Relaxed surfaces of MnS (Fm-3m)

Miller indices refer to the conventional cell with roughly a = 5.2 Å. A slab's termination, or an adsorbate's site, needn't be the most stable one. Unless it was free, the lattice is the bulk crystal's, which may come from another functional.

A (111) slab with S6 beyond the crystal's formula (6 Mn and 12 S atoms, net moment 7.2 μB), relaxed in r2SCAN:
18
Lattice="3.6614 0 0 0 6.3417 0 0 0 29.1403" pbc="T T F"
S 0.453 5.957 8.35
S 3.343 4.074 8.54
S 1.76 1.573 10.282
S 2.801 4.318 10.532
Mn 0.841 5.919 10.628
Mn 3.6 2.193 11.812
S 0.237 6.336 13.021
S 1.783 3.066 13.286
Mn 1.831 1.057 14.57
Mn 0 4.228 14.57
S 1.878 5.39 15.854
S 3.424 2.12 16.119
Mn 0.061 6.262 17.328
Mn 2.82 2.537 18.512
S 0.861 4.137 18.608
S 1.902 0.541 18.858
S 0.318 4.382 20.601
S 3.208 2.498 20.79

A (111) slab with S beyond the crystal's formula (4 Mn and 5 S atoms), relaxed in r2SCAN:
9
Lattice="3.6614 0 0 -1.8307 3.1709 0 0 0 26.1682" pbc="T T F"
S 0 2.114 7.392
Mn 1.831 1.057 8.531
S 0 0 10.118
Mn 0 2.114 11.605
S 1.831 1.057 13.085
Mn 0 0 14.566
S 0 2.114 16.052
Mn 1.831 1.057 17.64
S 0 0 18.779

A (111) slab (10 Mn and 10 S atoms, net moment 10 μB), relaxed in r2SCAN:
20
Lattice="3.6614 0 0 0 6.3417 0 0 0 29.1403" pbc="T T F"
S 0 4.581 7.228
Mn 1.831 3.532 8.384
Mn 0 6.179 8.912
S 0 2.058 9.854
S 1.831 5.217 10.315
Mn 1.831 1.135 11.428
Mn 0 4.253 11.754
S 0 0.062 13.066
S 1.831 3.115 13.103
Mn 1.831 5.32 14.475
Mn 0 2.078 14.666
S 0 4.284 16.037
S 1.831 0.995 16.074
Mn 1.831 3.146 17.387
Mn 0 6.264 17.713
S 0 2.181 18.825
S 1.831 5.34 19.287
Mn 1.831 1.22 20.228
Mn 0 3.866 20.757
S 1.831 2.817 21.913

A (111) slab (10 Mn and 10 S atoms), relaxed in r2SCAN:
20
Lattice="3.6614 0 0 0 6.3417 0 0 0 32.1123" pbc="T T F"
Mn 1.831 3.709 9.659
S 0 5.331 9.763
S 0 2.147 10.176
Mn 1.831 0.593 11.117
Mn 0 4.058 11.88
S 0 0.056 13.004
S 1.831 3.214 13.181
Mn 1.831 5.33 14.525
Mn 0 2.072 14.588
S 1.831 1.041 16.049
S 0 4.246 16.055
Mn 1.831 3.215 17.516
Mn 0 6.299 17.58
S 0 2.073 18.923
S 1.831 5.231 19.1
Mn 1.831 1.229 20.224
Mn 0 4.693 20.987
S 1.831 3.14 21.928
S 1.831 6.297 22.341
Mn 0 1.577 22.445
